Relaxed surfaces of CaAl4 (I4/mmm)

Miller indices refer to the conventional cell with roughly a = 4.3 Å, c = 11.1 Å. A slab's termination, or an adsorbate's site, needn't be the most stable one. Unless it was free, the lattice is the bulk crystal's, which may come from another functional.

A (001) slab (16 Al and 4 Ca atoms), relaxed in r2SCAN:
20
Lattice="4.3343 0 0 0 8.6686 0 0 0 26.2162" pbc="T T F"
Ca 0 0 7.812
Al 2.167 2.19 8.551
Al 2.167 6.479 8.551
Al 0 2.195 10.233
Al 2.167 4.334 10.231
Al 0 6.474 10.233
Al 2.167 0 10.3
Al 0 0 11.83
Al 0 4.334 11.829
Ca 2.167 2.17 13.108
Ca 2.167 6.499 13.108
Al 0 0 14.386
Al 0 4.334 14.387
Al 2.167 0 15.916
Al 0 2.195 15.983
Al 2.167 4.334 15.985
Al 0 6.474 15.983
Al 2.167 2.19 17.665
Al 2.167 6.479 17.665
Ca 0 0 18.404

A (001) slab with O added as an adsorbate (32 Al, 8 Ca and 1 O atoms), relaxed in r2SCAN with the first 22 atoms held:
41
Lattice="8.6686 0 0 0 8.6686 0 0 0 26.2162" pbc="T T F"
Ca 0 0 6.562
Ca 4.334 0 6.562
Al 2.167 2.19 7.301
Al 6.501 2.19 7.301
Al 2.167 6.479 7.301
Al 6.501 6.479 7.301
Al 2.167 0 9.05
Al 6.501 0 9.05
Al 0 2.195 8.983
Al 4.334 2.195 8.983
Al 2.167 4.334 8.981
Al 6.501 4.334 8.981
Al 0 6.474 8.983
Al 4.334 6.474 8.983
Al 0 0 10.58
Al 4.334 0 10.58
Al 0 4.334 10.579
Al 4.334 4.334 10.579
Ca 2.167 2.17 11.858
Ca 6.501 2.17 11.858
Ca 2.167 6.499 11.858
Ca 6.501 6.499 11.858
Al 4.365 -0.001 13.127
Al 8.637 -0.001 13.127
Al 4.359 4.327 13.152
Al 8.644 4.328 13.152
Al 2.167 0.135 14.558
Al 2.167 4.219 14.695
Al 4.458 6.481 14.708
Al 8.544 6.482 14.708
Al 6.501 8.633 14.728
Al 4.364 2.166 14.754
Al 8.639 2.166 14.754
Al 6.501 4.286 14.816
Al 2.167 6.451 16.146
Al 2.167 2.211 16.405
Al 6.501 2.1 16.494
Al 6.501 6.471 16.505
Ca 0.276 8.505 17.315
Ca 4.057 8.505 17.315
O 2.167 7.358 17.633

A (001) slab (32 Al and 8 Ca atoms), relaxed in r2SCAN with the first 22 atoms held:
40
Lattice="8.6686 0 0 0 8.6686 0 0 0 26.2162" pbc="T T F"
Ca 0 0 6.562
Ca 4.334 0 6.562
Al 2.167 2.19 7.301
Al 6.501 2.19 7.301
Al 2.167 6.479 7.301
Al 6.501 6.479 7.301
Al 2.167 0 9.05
Al 6.501 0 9.05
Al 0 2.195 8.983
Al 4.334 2.195 8.983
Al 2.167 4.334 8.981
Al 6.501 4.334 8.981
Al 0 6.474 8.983
Al 4.334 6.474 8.983
Al 0 0 10.58
Al 4.334 0 10.58
Al 0 4.334 10.579
Al 4.334 4.334 10.579
Ca 2.167 2.17 11.858
Ca 6.501 2.17 11.858
Ca 2.167 6.499 11.858
Ca 6.501 6.499 11.858
Al 0 -0.001 13.142
Al 4.334 -0.001 13.142
Al 0 4.335 13.127
Al 4.334 4.335 13.127
Al 0 2.204 14.711
Al 4.334 2.204 14.711
Al 2.167 4.336 14.717
Al 6.501 4.331 14.717
Al 0.002 6.463 14.713
Al 4.332 6.463 14.713
Al 2.167 8.666 14.652
Al 6.501 8.667 14.652
Al 2.167 2.198 16.369
Al 6.501 2.197 16.371
Al 2.167 6.466 16.377
Al 6.501 6.467 16.37
Ca -0.001 0 17.092
Ca 4.334 0 17.091
